Relaxed structures: P4/nmm SmSF(001) on Fd-3m Ge(110)

3 cells of SmSF(001) on 2 of Ge(110), with [100] along [1-10]; the film is strained by +3.5% and −2.4% in the plane and −0.2% along its normal. The learned potential PET-MAD placed the film on the substrate, for up to three pairs of terminations. DFT then relaxed up to 6 Å on each side of the interface, with the rest of the substrate held and the rest of the film rigid, and the same atoms of each slab alone.

The interface (18 F, 44 Ge, 4 H, 18 S and 18 Sm atoms), relaxed in r2SCAN+rVV10:
102
Lattice="4.0008 0 0 0 11.316 0 0 0 56" pbc="T T F"
H 0.011 1.942 7.17
H 2.002 5.136 7.167
H 0.011 7.6 7.17
H 2.002 10.794 7.167
Ge 0.004 2.852 8.412
Ge 2.004 4.229 8.412
Ge 0.004 8.509 8.412
Ge 2.004 9.887 8.412
Ge 2.004 0.001 10.384
Ge 0.004 1.418 10.383
Ge 2.004 5.659 10.384
Ge 0.004 7.076 10.383
Ge 0.002 2.829 12.386
Ge 2.003 4.246 12.386
Ge 0.002 8.487 12.386
Ge 2.003 9.904 12.386
Ge 2 0 14.386
Ge 0 1.414 14.386
Ge 2 5.658 14.386
Ge 0 7.073 14.386
Ge 0 2.829 16.387
Ge 2 4.244 16.387
Ge 0 8.487 16.387
Ge 2 9.902 16.387
Ge 2 0 18.387
Ge 0 1.414 18.387
Ge 2 5.658 18.387
Ge 0 7.073 18.387
Ge 0 2.829 20.388
Ge 2 4.244 20.388
Ge 0 8.487 20.388
Ge 2 9.902 20.388
Ge 2 0 22.388
Ge 0 1.414 22.388
Ge 2 5.658 22.388
Ge 0 7.073 22.388
Ge 0.001 2.927 24.332
Ge 2.001 9.792 24.316
Ge 2.001 4.328 24.435
Ge 0.001 8.389 24.45
Ge 0.001 1.341 26.144
Ge 2.002 0.008 26.152
Ge 2.002 5.602 26.576
Ge 0.001 7.042 26.575
Ge 0.002 2.736 28.094
Ge 0.002 8.991 28.137
Ge 2.002 10.382 28.353
Ge 2.002 4.066 28.502
S 0.002 1.649 30.335
S 0.002 8.982 30.603
S 0.003 5.514 30.697
Sm 2.004 11.06 31.346
Sm 2.004 3.604 31.437
Sm 2.003 7.233 31.647
F 2.003 1.617 32.873
F 0.003 11.086 32.905
F 0.003 3.477 33.005
F 2.003 9.221 32.973
F 2.003 5.38 33.089
F 0.003 7.323 33.133
Sm 0.004 1.632 34.529
Sm 0.003 5.385 34.597
Sm 0.003 9.202 34.59
S 2.003 3.52 35.404
S 2.003 7.292 35.404
S 2.003 11.064 35.404
S 0.003 1.634 37.422
S 0.003 5.406 37.422
S 0.003 9.178 37.422
Sm 2.003 3.52 38.271
Sm 2.003 7.292 38.271
Sm 2.003 11.064 38.271
F 2.003 1.634 39.791
F 2.003 5.406 39.791
F 2.003 9.178 39.791
F 0.003 3.52 39.878
F 0.003 7.292 39.878
F 0.003 11.064 39.878
Sm 0.003 1.634 41.397
Sm 0.003 5.406 41.397
Sm 0.003 9.178 41.397
S 2.003 3.52 42.246
S 2.003 7.292 42.246
S 2.003 11.064 42.246
S 0.003 1.634 44.265
S 0.003 5.406 44.265
S 0.003 9.178 44.265
Sm 2 3.52 45.057
Sm 2 7.292 45.057
Sm 2 11.064 45.057
F 2.009 1.635 46.54
F 2.009 5.407 46.54
F 2.009 9.179 46.54
F 0.017 3.519 46.619
F 0.017 7.291 46.619
F 0.017 11.063 46.619
Sm 0.016 1.63 48.086
Sm 0.016 5.402 48.086
Sm 0.016 9.174 48.086
S 2.014 3.52 49.001
S 2.014 7.292 49.001
S 2.014 11.064 49.001

The strained slab of P4/nmm SmSF(001) alone (18 F, 18 S and 18 Sm atoms), relaxed in r2SCAN+rVV10:
54
Lattice="4.0008 0 0 0 11.316 0 0 0 32" pbc="T T F"
S 3.999 1.609 6.697
S 3.997 5.382 6.697
S 3.999 9.154 6.696
Sm 2 3.495 7.632
Sm 2 7.267 7.631
Sm 2 11.039 7.63
F 1.999 1.61 9.154
F 4 3.496 9.207
F 1.999 5.382 9.153
F 4 7.268 9.208
F 2 9.154 9.154
F 4 11.039 9.208
Sm 3.999 1.61 10.73
Sm 4 5.382 10.729
Sm 3.999 9.154 10.729
S 1.999 3.496 11.573
S 1.999 7.268 11.573
S 1.999 11.04 11.573
S 4 1.61 13.591
S 4 5.382 13.591
S 4 9.154 13.591
Sm 1.999 3.496 14.44
Sm 1.999 7.268 14.44
Sm 1.999 11.04 14.44
F 1.999 1.611 15.961
F 4 3.496 16.047
F 1.999 5.383 15.961
F 4 7.268 16.047
F 1.999 9.155 15.961
F 4 11.04 16.047
Sm 4 1.61 17.566
Sm 4 5.382 17.566
Sm 4 9.154 17.566
S 1.999 3.496 18.415
S 1.999 7.268 18.415
S 1.999 11.04 18.415
S 4 1.61 20.434
S 4 5.382 20.434
S 4 9.154 20.434
Sm 1.996 3.496 21.226
Sm 1.996 7.268 21.226
Sm 1.996 11.04 21.226
F 2.005 1.611 22.709
F 2.005 5.383 22.709
F 2.005 9.155 22.709
F 0.013 3.495 22.788
F 0.013 7.267 22.788
F 0.013 11.039 22.788
Sm 0.012 1.606 24.255
Sm 0.012 5.378 24.255
Sm 0.012 9.15 24.255
S 2.01 3.496 25.17
S 2.01 7.268 25.17
S 2.01 11.04 25.17
